Relaxed structures: I41/amd Mg2NF(001) on Fd-3m Ge(100)

5 cells of Mg2NF(001) on 5 of Ge(100), with [210] along [01-3]; the film is strained by −3.7% and −3.7% in the plane and +3.5% along its normal. The learned potential PET-MAD placed the film on the substrate, for up to three pairs of terminations. DFT then relaxed up to 6 Å on each side of the interface, with the rest of the substrate held and the rest of the film rigid, and the same atoms of each slab alone.

The interface (40 F, 80 Ge, 10 H, 80 Mg and 40 N atoms), relaxed in r2SCAN+rVV10:
250
Lattice="4.0008 8.0016 0 -8.0016 4.0008 0 0 0 57.6" pbc="T T F"
H -2.807 2.016 7.16
H -1.188 2.007 7.165
H -6.807 6.016 7.16
H -5.189 6.008 7.165
H -2.807 6.016 7.16
H -1.188 6.008 7.165
H 1.194 6.016 7.16
H 2.812 6.008 7.165
H -2.807 10.017 7.16
H -1.188 10.009 7.165
Ge -3.996 2.009 8.105
Ge 0.005 2.009 8.105
Ge -3.996 6.01 8.105
Ge 0.005 6.01 8.105
Ge -3.996 10.011 8.105
Ge 0.003 0.008 9.482
Ge -3.997 4.009 9.482
Ge 0.003 4.009 9.482
Ge -3.997 8.01 9.482
Ge 0.003 8.01 9.482
Ge -5.998 4.005 10.891
Ge -1.997 4.005 10.891
Ge 2.004 4.005 10.891
Ge -1.997 8.006 10.891
Ge 2.004 8.006 10.891
Ge -1.999 2.005 12.312
Ge -6 6.005 12.312
Ge -1.999 6.005 12.312
Ge 2.001 6.005 12.312
Ge -2 10.006 12.312
Ge -4.001 2 13.729
Ge 0 2 13.729
Ge -4.001 6.001 13.729
Ge 0 6.001 13.729
Ge -4.001 10.002 13.729
Ge 0 0 15.143
Ge -4.001 4.001 15.143
Ge 0 4.001 15.143
Ge -4.001 8.002 15.143
Ge 0 8.002 15.143
Ge -6.001 4.001 16.558
Ge -2 4.001 16.558
Ge 2 4.001 16.558
Ge -2 8.002 16.558
Ge 2 8.002 16.558
Ge -2 2 17.972
Ge -6.001 6.001 17.972
Ge -2 6.001 17.972
Ge 2 6.001 17.972
Ge -2 10.002 17.972
Ge -4.001 2 19.387
Ge 0 2 19.387
Ge -4.001 6.001 19.387
Ge 0 6.001 19.387
Ge -4.001 10.002 19.387
Ge 0 0 20.801
Ge -4.001 4.001 20.801
Ge 0 4.001 20.801
Ge -4.001 8.002 20.801
Ge 0 8.002 20.801
Ge -6.001 4.001 22.216
Ge -2 4.001 22.216
Ge 2 4.001 22.216
Ge -2 8.002 22.216
Ge 2 8.002 22.216
Ge -2 2 23.63
Ge -6.001 6.001 23.63
Ge -2 6.001 23.63
Ge 2 6.001 23.63
Ge -2 10.002 23.63
Ge -3.998 5.958 25.017
Ge -4.002 10.08 25.016
Ge -0.02 2.085 25.066
Ge 0.001 5.984 25.056
Ge 0.019 9.93 25.068
Ge -4.003 8.022 26.28
Ge -0.013 0.09 26.456
Ge -3.976 3.939 26.451
Ge -0.009 4.067 26.572
Ge 0.013 7.922 26.554
Ge -5.997 4.014 27.81
Ge -5.883 7.994 27.811
Ge -2.119 8.016 27.8
Ge 2.07 7.963 28.032
Ge -2.012 4.008 28.07
Ge -3.048 1.955 28.98
Ge -5.507 6.017 29.165
Ge -2.971 6.126 29.226
Ge -4.996 9.864 29.241
Ge -2.446 10.003 29.165
Mg -1.401 4.651 31.087
Mg 1.537 7.364 31.09
Mg -4.741 2.49 31.213
Mg -7.11 5.565 31.233
N 2.788 5.665 31.183
N -2.667 6.355 31.151
Mg -3.929 8.018 31.159
F 0.062 6.021 31.587
F 3.222 8.386 31.574
F -3.061 3.664 31.75
N -0.244 3.169 31.835
N 0.398 8.864 31.834
N -5.925 4.021 31.921
Mg 1.317 4.44 32.106
Mg -4.297 5.236 32.127
Mg -1.186 7.585 32.094
Mg -3.551 10.806 32.091
Mg -1.913 2.014 32.18
F -5.184 7.068 32.366
F -2.674 8.958 32.371
Mg -0.304 3.22 33.922
Mg -5.928 4.019 33.947
Mg 0.458 8.819 33.927
N 1.287 4.46 34.345
Mg -2.722 6.404 34.296
N -1.134 7.578 34.337
Mg -5.128 9.634 34.263
N -1.922 2.014 34.356
N -4.285 5.209 34.371
F 1.663 7.231 34.439
N -3.569 10.833 34.36
F -4.736 2.405 34.489
F -1.512 4.807 34.456
F -7.113 5.631 34.501
F -3.924 8.021 34.637
Mg -5.531 6.811 34.7
Mg -2.321 9.231 34.689
Mg -0.721 0.446 34.798
Mg -3.127 3.59 34.785
Mg 0.078 6.019 34.787
Mg -1.924 2.019 36.536
Mg 1.277 4.42 36.536
Mg -4.324 5.22 36.536
Mg -1.124 7.621 36.536
Mg -3.524 10.821 36.536
N -0.723 0.419 36.955
F -0.323 3.219 36.95
N -3.123 3.62 36.955
F -5.924 4.02 36.95
N 0.078 6.02 36.955
F -2.723 6.42 36.95
N -5.523 6.82 36.955
F 0.477 8.821 36.95
N -2.323 9.221 36.955
F -5.124 9.621 36.95
Mg -4.723 2.42 37.371
Mg -1.523 4.82 37.371
Mg -7.124 5.62 37.371
Mg 1.678 7.22 37.371
Mg -3.923 8.021 37.371
Mg -0.722 0.418 39.119
Mg -3.123 3.619 39.119
Mg 0.078 6.019 39.119
Mg -5.523 6.82 39.119
Mg -2.323 9.22 39.119
F -1.922 2.019 39.538
N -4.723 2.419 39.537
F 1.279 4.42 39.538
N -1.523 4.82 39.537
F -4.322 5.22 39.538
N -7.124 5.62 39.537
N 1.678 7.22 39.537
F -1.122 7.621 39.538
N -3.923 8.021 39.537
F -3.522 10.821 39.538
Mg -0.322 3.22 39.954
Mg -5.923 4.02 39.954
Mg -2.723 6.421 39.954
Mg 0.478 8.821 39.954
Mg -5.123 9.621 39.954
Mg -4.724 2.42 41.702
Mg -1.524 4.82 41.702
Mg -7.125 5.62 41.702
Mg 1.677 7.22 41.702
Mg -3.924 8.021 41.702
F -0.723 0.419 42.117
N -0.322 3.22 42.121
F -3.123 3.619 42.117
N -5.924 4.02 42.121
F 0.077 6.02 42.117
N -2.723 6.42 42.121
F -5.524 6.82 42.117
N 0.478 8.821 42.121
F -2.323 9.221 42.117
N -5.123 9.621 42.121
Mg -1.923 2.019 42.537
Mg 1.278 4.42 42.537
Mg -4.323 5.22 42.537
Mg -1.122 7.62 42.537
Mg -3.523 10.821 42.537
Mg -0.322 3.219 44.286
Mg -5.924 4.019 44.286
Mg -2.723 6.42 44.286
Mg 0.478 8.82 44.286
Mg -5.123 9.62 44.286
N -1.923 2.019 44.703
F -4.722 2.42 44.704
N 1.278 4.42 44.703
F -1.522 4.82 44.704
N -4.323 5.22 44.703
F -7.123 5.62 44.704
F 1.679 7.22 44.704
N -1.122 7.62 44.703
F -3.922 8.021 44.704
N -3.523 10.821 44.703
Mg -0.722 0.42 45.121
Mg -3.123 3.62 45.121
Mg 0.078 6.021 45.121
Mg -5.523 6.821 45.121
Mg -2.323 9.222 45.121
Mg -1.922 2.019 46.847
Mg 1.279 4.42 46.847
Mg -4.322 5.22 46.847
Mg -1.122 7.62 46.847
Mg -3.522 10.821 46.847
F -0.321 3.22 47.16
F -5.922 4.02 47.16
F -2.721 6.42 47.16
F 0.479 8.821 47.16
F -5.122 9.621 47.16
N -0.721 0.418 47.303
N -3.122 3.619 47.303
N 0.079 6.019 47.303
N -5.522 6.819 47.303
N -2.322 9.22 47.303
Mg -4.721 2.418 47.714
Mg -1.521 4.818 47.714
Mg -7.122 5.619 47.714
Mg 1.68 7.219 47.714
Mg -3.921 8.019 47.714
Mg -0.721 0.418 49.558
Mg -3.121 3.619 49.558
Mg 0.08 6.019 49.558
Mg -5.521 6.819 49.558
Mg -2.321 9.22 49.558
N -4.72 2.417 49.815
N -1.52 4.818 49.815
N -7.121 5.618 49.815
N 1.681 7.218 49.815
N -3.92 8.018 49.815
Mg -0.32 3.218 50.336
Mg -5.922 4.018 50.336
Mg -2.721 6.418 50.336
Mg 0.48 8.819 50.336
Mg -5.121 9.619 50.336
F -1.919 2.016 50.459
F 1.282 4.416 50.459
F -4.319 5.216 50.459
F -1.119 7.617 50.459
F -3.519 10.817 50.459

The strained slab of I41/amd Mg2NF(001) alone (40 F, 80 Mg and 40 N atoms), relaxed in r2SCAN+rVV10:
160
Lattice="4.0008 8.0016 0 -8.0016 4.0008 0 0 0 33.6" pbc="T T F"
F -0.716 0.429 7.181
F -3.116 3.63 7.18
F 0.085 6.03 7.177
F -5.516 6.831 7.181
F -2.316 9.23 7.183
Mg -4.716 2.429 7.295
Mg -1.516 4.83 7.293
Mg -7.117 5.63 7.295
Mg 1.684 7.23 7.294
Mg -3.916 8.03 7.296
N -0.316 3.229 7.797
N -5.917 4.03 7.797
N -2.716 6.429 7.797
N 0.484 8.83 7.797
N -5.117 9.631 7.797
Mg -1.916 2.029 8.069
Mg 1.284 4.43 8.069
Mg -4.316 5.23 8.069
Mg -1.116 7.631 8.069
Mg -3.517 10.832 8.069
Mg -0.315 3.23 9.908
Mg -5.916 4.03 9.909
Mg -2.715 6.43 9.909
Mg 0.485 8.83 9.908
Mg -5.117 9.631 9.909
N -1.915 2.029 10.311
N 1.285 4.43 10.311
N -4.316 5.23 10.311
N -1.115 7.63 10.311
N -3.516 10.831 10.311
F -4.716 2.429 10.436
F -1.515 4.83 10.438
F -7.116 5.63 10.437
F 1.685 7.231 10.438
F -3.916 8.031 10.435
Mg -0.715 0.429 10.777
Mg -3.116 3.629 10.777
Mg 0.085 6.03 10.778
Mg -5.516 6.831 10.777
Mg -2.316 9.231 10.777
Mg -1.915 2.03 12.509
Mg 1.285 4.43 12.509
Mg -4.316 5.231 12.509
Mg -1.115 7.631 12.509
Mg -3.515 10.832 12.509
N -0.714 0.429 12.928
F -0.314 3.23 12.924
N -3.114 3.63 12.928
F -5.915 4.03 12.924
N 0.086 6.031 12.928
F -2.715 6.43 12.924
N -5.515 6.831 12.928
F 0.486 8.831 12.924
N -2.314 9.231 12.928
F -5.115 9.631 12.924
Mg -4.715 2.43 13.344
Mg -1.514 4.83 13.344
Mg -7.115 5.63 13.344
Mg 1.687 7.231 13.344
Mg -3.914 8.031 13.344
Mg -0.714 0.429 15.093
Mg -3.114 3.629 15.093
Mg 0.086 6.03 15.093
Mg -5.515 6.83 15.093
Mg -2.314 9.23 15.093
F -1.913 2.03 15.511
N -4.715 2.43 15.51
F 1.288 4.43 15.511
N -1.514 4.83 15.51
F -4.313 5.231 15.511
N -7.115 5.63 15.51
N 1.687 7.231 15.51
F -1.113 7.631 15.511
N -3.914 8.031 15.51
F -3.513 10.832 15.511
Mg -0.314 3.231 15.928
Mg -5.915 4.031 15.928
Mg -2.714 6.431 15.928
Mg 0.487 8.832 15.928
Mg -5.115 9.632 15.928
Mg -4.716 2.43 17.676
Mg -1.515 4.83 17.676
Mg -7.116 5.631 17.676
Mg 1.686 7.231 17.676
Mg -3.916 8.031 17.676
F -0.714 0.429 18.09
N -0.314 3.23 18.095
F -3.115 3.63 18.09
N -5.915 4.03 18.095
F 0.086 6.03 18.09
N -2.714 6.431 18.095
F -5.515 6.831 18.09
N 0.487 8.831 18.095
F -2.315 9.231 18.09
N -5.115 9.631 18.095
Mg -1.914 2.03 18.511
Mg 1.287 4.43 18.511
Mg -4.314 5.231 18.511
Mg -1.114 7.631 18.511
Mg -3.514 10.832 18.511
Mg -0.314 3.229 20.259
Mg -5.915 4.029 20.259
Mg -2.714 6.43 20.259
Mg 0.487 8.831 20.259
Mg -5.115 9.631 20.259
N -1.914 2.03 20.677
F -4.714 2.43 20.678
N 1.287 4.43 20.677
F -1.513 4.83 20.678
N -4.314 5.23 20.677
F -7.114 5.631 20.678
F 1.688 7.231 20.678
N -1.114 7.631 20.677
F -3.913 8.031 20.678
N -3.514 10.832 20.677
Mg -0.714 0.43 21.094
Mg -3.114 3.631 21.094
Mg 0.086 6.031 21.094
Mg -5.515 6.831 21.094
Mg -2.314 9.232 21.094
Mg -1.913 2.03 22.821
Mg 1.287 4.43 22.821
Mg -4.314 5.23 22.821
Mg -1.113 7.631 22.821
Mg -3.514 10.832 22.821
F -0.312 3.23 23.133
F -5.913 4.03 23.133
F -2.713 6.431 23.133
F 0.488 8.831 23.133
F -5.113 9.631 23.133
N -0.713 0.428 23.276
N -3.113 3.629 23.276
N 0.088 6.029 23.276
N -5.513 6.83 23.276
N -2.313 9.23 23.276
Mg -4.712 2.428 23.687
Mg -1.512 4.829 23.687
Mg -7.113 5.629 23.687
Mg 1.689 7.229 23.687
Mg -3.912 8.03 23.687
Mg -0.712 0.428 25.532
Mg -3.112 3.629 25.532
Mg 0.088 6.029 25.532
Mg -5.513 6.83 25.532
Mg -2.312 9.23 25.532
N -4.712 2.428 25.788
N -1.511 4.828 25.788
N -7.112 5.628 25.788
N 1.69 7.228 25.788
N -3.912 8.029 25.788
Mg -0.312 3.228 26.31
Mg -5.913 4.028 26.31
Mg -2.712 6.429 26.31
Mg 0.488 8.829 26.31
Mg -5.113 9.629 26.31
F -1.91 2.026 26.433
F 1.291 4.426 26.433
F -4.311 5.227 26.433
F -1.11 7.627 26.433
F -3.51 10.828 26.433
